Relaxed structures: Pmc21 AlGaN2(100) [wurtzite (11-20)] on R-3 ZnSnF6(01-12)

1 cell of AlGaN2(100) on 1 of ZnSnF6(01-12), with [001] along [2-1-10]; the film is strained by +0.9% and −1.7% in the plane and +0.2% along its normal. The learned potential PET-MAD placed the film on the substrate, for up to three pairs of terminations. DFT then relaxed up to 6 Å on each side of the interface, with the rest of the substrate held and the rest of the film rigid, and the same atoms of each slab alone.

The interface (12 Al, 30 F, 12 Ga, 24 N, 5 Sn and 5 Zn atoms), relaxed in r2SCAN+rVV10:
88
Lattice="5 0 0 0 5.4848 0 0 0 50.4" pbc="T T F"
F 3.209 4.758 7.268
F 1.49 2.898 8.52
F 0.847 0.159 8.577
Sn 2.477 4.571 9.012
Zn 0.012 1.805 9.212
F 3.369 0.788 9.606
F 4.037 3.456 9.594
F 1.826 4.374 10.885
F 0.788 1.616 11.028
F 3.407 2.421 12.266
F 4.126 5.192 12.261
Sn 0 1.39 12.817
Zn 2.5 4.132 12.817
F 1.609 0.372 13.359
F 0.87 3.082 13.364
F 4.261 1.165 14.64
F 3.239 3.894 14.676
F 1.63 1.977 15.952
F 0.891 4.687 15.957
Zn 0 0.927 16.499
Sn 2.5 3.669 16.499
F 4.109 2.651 17.04
F 3.37 5.361 17.046
F 1.761 3.444 18.321
F 0.739 0.689 18.358
F 3.391 1.481 19.639
F 4.13 4.256 19.634
Sn 4.995 0.456 20.167
Zn 2.496 3.21 20.194
F 1.648 4.973 20.617
F 0.864 2.14 20.723
F 4.276 0.124 21.984
F 3.213 3.092 22.095
F 1.019 3.863 22.898
F 1.641 1.003 23.205
Zn 0.046 5.322 23.831
F 4.225 1.763 23.864
Sn 2.36 2.707 23.851
F 2.913 4.66 24.615
F 0.616 3.18 25.057
N 0.33 0.233 25.816
N 2.784 1.977 25.836
Al 2.158 0.201 25.944
Al 4.659 1.957 25.895
Ga 2.115 2.902 27.436
Ga 4.671 4.723 27.381
N 2.715 4.761 27.446
N 0.176 2.85 27.502
N 0.256 0.178 28.997
Al 2.136 0.152 29.022
N 2.749 1.932 29.003
Al 4.628 1.959 29.037
N 0.185 2.846 30.601
Ga 2.128 2.874 30.587
N 2.687 4.74 30.585
Ga 4.634 4.711 30.575
Al 2.13 0.138 32.159
N 0.252 0.172 32.158
N 2.75 1.922 32.159
Al 4.628 1.956 32.158
N 0.179 2.845 33.733
Ga 2.126 2.869 33.733
N 2.679 4.733 33.733
Ga 4.626 4.709 33.732
Al 2.13 0.138 35.308
N 0.252 0.172 35.307
N 2.75 1.922 35.308
Al 4.628 1.956 35.307
N 0.179 2.845 36.882
Ga 2.126 2.869 36.883
N 2.679 4.733 36.882
Ga 4.626 4.709 36.881
Al 2.125 0.138 38.451
N 0.245 0.175 38.452
N 2.744 1.917 38.452
Al 4.624 1.954 38.45
N 0.176 2.831 40.029
Ga 2.125 2.874 40.005
N 2.676 4.745 40.029
Ga 4.625 4.702 40.004
N 0.253 0.17 41.605
Al 2.129 0.156 41.633
N 2.751 1.921 41.605
Al 4.627 1.934 41.633
Ga 2.014 3.043 42.965
Ga 4.514 4.532 42.963
N 0.207 2.829 43.147
N 2.708 4.747 43.149

The strained slab of Pmc21 AlGaN2(100) [wurtzite (11-20)] alone (12 Al, 12 Ga and 24 N atoms), relaxed in r2SCAN+rVV10:
48
Lattice="5 0 0 0 5.4848 0 0 0 30.72" pbc="T T F"
N 0.28 0.149 6.707
N 2.78 1.927 6.707
Al 2.039 0.306 6.921
Al 4.539 1.771 6.922
Ga 2.144 2.875 8.24
Ga 4.644 4.686 8.241
N 0.199 2.833 8.294
N 2.699 4.729 8.294
Al 2.135 0.134 9.884
N 0.253 0.159 9.86
N 2.752 1.919 9.861
Al 4.634 1.943 9.883
N 0.189 2.836 11.443
Ga 2.134 2.861 11.435
N 2.69 4.726 11.444
Ga 4.635 4.702 11.434
Al 2.134 0.13 13.012
N 0.255 0.164 13.012
N 2.754 1.914 13.013
Al 4.632 1.948 13.012
N 0.183 2.837 14.586
Ga 2.13 2.861 14.587
N 2.683 4.725 14.587
Ga 4.63 4.701 14.586
Al 2.134 0.13 16.162
N 0.255 0.164 16.161
N 2.754 1.914 16.162
Al 4.632 1.948 16.161
N 0.183 2.837 17.735
Ga 2.13 2.861 17.736
N 2.683 4.725 17.736
Ga 4.63 4.701 17.735
Al 2.129 0.13 19.305
N 0.249 0.167 19.306
N 2.748 1.909 19.306
Al 4.628 1.946 19.304
N 0.179 2.823 20.883
Ga 2.128 2.867 20.858
N 2.68 4.737 20.883
Ga 4.628 4.694 20.858
Al 2.133 0.148 22.486
N 0.257 0.162 22.459
N 2.755 1.914 22.459
Al 4.63 1.926 22.487
Ga 2.018 3.035 23.819
Ga 4.518 4.524 23.817
N 0.211 2.821 24.001
N 2.712 4.739 24.003

The interface (12 Al, 30 F, 12 Ga, 24 N, 5 Sn and 5 Zn atoms), relaxed in r2SCAN+rVV10:
88
Lattice="5 0 0 0 5.4848 0 0 0 50.4" pbc="T T F"
F 3.209 4.758 7.197
F 1.49 2.898 8.449
F 0.847 0.159 8.506
Sn 2.477 4.571 8.941
Zn 0.012 1.805 9.141
F 3.369 0.788 9.535
F 4.037 3.456 9.522
F 1.826 4.374 10.814
F 0.788 1.616 10.956
F 3.407 2.421 12.195
F 4.126 5.192 12.19
Sn 0 1.39 12.746
Zn 2.5 4.132 12.746
F 1.609 0.372 13.287
F 0.87 3.082 13.293
F 4.261 1.165 14.568
F 3.239 3.894 14.605
F 1.63 1.977 15.881
F 0.891 4.687 15.886
Zn 0 0.927 16.428
Sn 2.5 3.669 16.428
F 4.109 2.651 16.969
F 3.37 5.361 16.975
F 0.739 0.689 18.287
F 1.761 3.444 18.25
F 3.391 1.481 19.568
F 4.13 4.256 19.563
Sn 4.995 0.456 20.1
Zn 2.493 3.209 20.121
F 1.65 4.974 20.544
F 0.868 2.134 20.674
F 4.286 0.133 21.92
F 3.207 3.07 22.014
F 1.063 3.942 22.857
F 1.636 1.038 23.296
F 4.19 1.764 23.811
Sn 2.397 2.768 23.808
Zn 0.025 5.353 23.803
F 3.062 4.635 24.51
F 0.677 3.235 24.99
N 0.327 0.211 25.873
N 2.801 2.088 25.888
Ga 2.199 0.271 25.981
Ga 4.701 1.988 26.005
Al 4.742 4.771 27.423
N 0.335 2.997 27.536
Al 2.204 2.978 27.458
N 2.859 4.746 27.454
N 0.276 0.172 29.03
Ga 2.22 0.207 29.046
N 2.773 2.073 29.032
Ga 4.718 2.04 29.073
N 0.344 2.993 30.632
Al 2.221 2.953 30.614
N 2.844 4.734 30.609
Al 4.725 4.771 30.608
N 0.274 0.174 32.186
Ga 2.222 0.198 32.187
Ga 4.722 2.038 32.186
N 2.775 2.062 32.187
N 0.347 2.985 33.761
Al 2.225 2.951 33.761
N 2.845 4.736 33.762
Al 4.724 4.77 33.761
N 0.274 0.174 35.335
Ga 2.222 0.198 35.336
Ga 4.722 2.038 35.335
N 2.775 2.062 35.336
N 0.347 2.985 36.91
Al 2.225 2.951 36.91
N 2.845 4.736 36.911
Al 4.724 4.77 36.91
N 0.283 0.171 38.478
Ga 2.229 0.2 38.483
Ga 4.729 2.036 38.483
N 2.783 2.065 38.479
Al 2.227 2.956 40.035
Al 4.726 4.763 40.033
N 0.343 2.978 40.06
N 2.842 4.741 40.059
N 0.292 0.173 41.624
N 2.793 2.061 41.625
Ga 2.236 0.21 41.677
Ga 4.735 2.024 41.678
Al 2.135 3.127 42.989
Al 4.633 4.592 42.986
N 0.377 2.975 43.206
N 2.876 4.745 43.205

The strained slab of Pmc21 AlGaN2(100) [wurtzite (11-20)] alone (12 Al, 12 Ga and 24 N atoms), relaxed in r2SCAN+rVV10:
48
Lattice="5 0 0 0 5.4848 0 0 0 30.72" pbc="T T F"
N 0.312 0.17 6.717
N 2.812 2.066 6.717
Ga 2.124 0.358 6.884
Ga 4.624 1.877 6.884
Al 2.233 2.965 8.228
Al 4.732 4.756 8.228
N 0.359 2.991 8.259
N 2.859 4.73 8.259
N 0.279 0.163 9.84
N 2.779 2.073 9.84
Ga 2.225 0.203 9.852
Ga 4.725 2.033 9.851
N 0.349 2.99 11.413
Al 2.228 2.952 11.41
N 2.849 4.731 11.413
Al 4.728 4.769 11.409
N 0.28 0.174 12.983
Ga 2.227 0.199 12.984
Ga 4.727 2.038 12.982
N 2.781 2.062 12.984
N 0.353 2.986 14.557
Al 2.231 2.951 14.558
N 2.851 4.736 14.558
Al 4.729 4.77 14.557
N 0.28 0.174 16.132
Ga 2.227 0.199 16.133
Ga 4.727 2.038 16.131
N 2.781 2.062 16.133
N 0.353 2.986 17.706
Al 2.231 2.951 17.707
N 2.851 4.736 17.707
Al 4.729 4.77 17.707
N 0.288 0.172 19.275
Ga 2.235 0.2 19.28
Ga 4.735 2.036 19.279
N 2.789 2.065 19.276
Al 2.232 2.956 20.831
Al 4.731 4.764 20.83
N 0.349 2.979 20.857
N 2.848 4.741 20.856
N 0.298 0.173 22.42
N 2.798 2.062 22.422
Ga 2.241 0.21 22.474
Ga 4.741 2.024 22.475
Al 2.141 3.127 23.785
Al 4.639 4.593 23.782
N 0.383 2.975 24.002
N 2.882 4.745 24.001
